Relaxed surfaces of Ga7RhO11F2 (C2/m)

Miller indices refer to the conventional cell with roughly a = 12.3 Å, b = 3.1 Å, c = 24.0 Å, beta = 96.3°. A slab's termination, or an adsorbate's site, needn't be the most stable one. Unless it was free, the lattice is the bulk crystal's, which may come from another functional.

A (001) slab (4 F, 14 Ga, 22 O and 2 Rh atoms), relaxed in r2SCAN+rVV10:
42
Lattice="3.0678 0 0 -1.5339 6.1032 0 0 0 37.6097" pbc="T T F"
F 0 0.46 7.084
F 0 4.451 8.21
Ga 0 1.304 8.589
O 1.534 2.297 8.883
Ga 1.534 4.15 9.323
O 1.534 6.045 9.94
O 0 3.988 10.683
Ga 0 5.894 11.33
O 1.534 1.698 11.687
Ga 0 2.662 11.998
O 1.534 5.534 12.481
O 0 3.237 13.745
Ga 1.534 6.038 14.236
O 1.534 0.892 14.518
Rh 1.534 2.865 14.996
O 1.534 4.789 15.637
O 0 2.73 16.376
Ga 0 4.628 17.022
O 1.534 0.421 17.354
Ga 0 1.381 17.664
O 1.534 4.265 18.176
O 0 1.838 19.434
Ga 1.534 4.722 19.945
O 0 5.682 20.256
Ga 1.534 1.475 20.588
O 1.534 3.374 21.233
O 0 1.314 21.972
Rh 0 3.239 22.614
O 0 5.211 23.092
Ga 0 0.065 23.374
O 1.534 2.866 23.865
O 0 0.569 25.128
Ga 1.534 3.441 25.612
O 0 4.406 25.922
Ga 1.534 0.209 26.279
O 1.534 2.115 26.927
O 0 0.058 27.669
Ga 0 1.953 28.287
O 0 3.806 28.727
Ga 1.534 4.799 29.021
F 1.534 1.652 29.399
F 1.534 5.643 30.526

A (001) slab (8 F, 28 Ga, 44 O and 4 Rh atoms), relaxed in r2SCAN+rVV10 with the first 44 atoms held:
84
Lattice="3.0678 0 0 -1.5339 6.1032 0 0 0 61.4371" pbc="T T F"
O 1.534 4.256 18.171
O 0 1.847 19.438
Ga 1.534 4.72 19.944
O 0 5.683 20.256
Ga 1.534 1.476 20.596
O 1.534 3.378 21.244
O 0 1.315 21.983
Rh 0 3.239 22.621
O 0 5.212 23.106
Ga 0 0.072 23.4
O 1.534 2.848 23.867
O 0 0.57 25.161
Ga 1.534 3.434 25.611
O 0 4.399 25.921
Ga 1.534 0.191 26.32
O 1.534 2.121 26.942
O 0 0.056 27.714
Ga 0 1.972 28.281
O 0 3.858 28.696
Ga 1.534 4.78 29.104
F 1.534 1.705 29.399
F 1.534 6.014 30.44
F 1.534 3.748 30.997
F 0 1.953 32.038
Ga 1.534 4.982 32.333
O 0 5.904 32.742
Ga 1.534 1.686 33.156
O 1.534 3.602 33.723
O 0 1.537 34.495
Ga 0 3.467 35.118
O 0 5.362 35.517
Ga 0 0.224 35.826
O 1.534 3.088 36.276
O 0 0.81 37.57
Ga 1.534 3.586 38.037
O 0 4.549 38.332
Rh 1.534 0.42 38.816
O 1.534 2.343 39.454
O 0 0.28 40.193
Ga 0 2.182 40.841
O 0 4.078 41.181
Ga 1.534 5.042 41.493
O 1.534 1.811 41.999
O 1.534 5.505 43.266
F 0 0.463 7.072
F 0 4.452 8.2
Ga 0 1.305 8.578
O 1.534 2.298 8.873
Ga 1.534 4.152 9.313
O 1.534 6.047 9.93
O 0 3.989 10.673
Ga 0 5.895 11.32
O 1.534 1.699 11.679
Ga 0 2.664 11.989
O 1.534 5.535 12.472
O 0 3.235 13.739
Ga 1.534 6.035 14.229
O 1.534 0.889 14.513
Rh 1.534 2.862 14.991
O 1.534 4.788 15.632
O 0 2.726 16.373
Ga 0 4.626 17.019
O 1.534 0.42 17.358
Ga 0 1.382 17.668
Ga 1.534 2.276 43.769
O 0 3.239 44.079
Ga 0 5.136 44.418
O 1.534 0.932 45.064
O 1.534 4.973 45.805
Rh 0 0.796 46.446
O 0 2.769 46.924
Ga 1.534 3.726 47.208
O 1.534 0.423 47.698
O 1.534 4.226 48.965
Ga 1.534 0.994 49.448
O 0 1.959 49.758
Ga 0 3.866 50.117
O 0 5.772 50.764
O 1.534 3.715 51.507
Ga 1.534 5.61 52.124
O 0 1.36 52.564
Ga 1.534 2.353 52.859
F 0 5.31 53.237
F 1.534 3.196 54.365
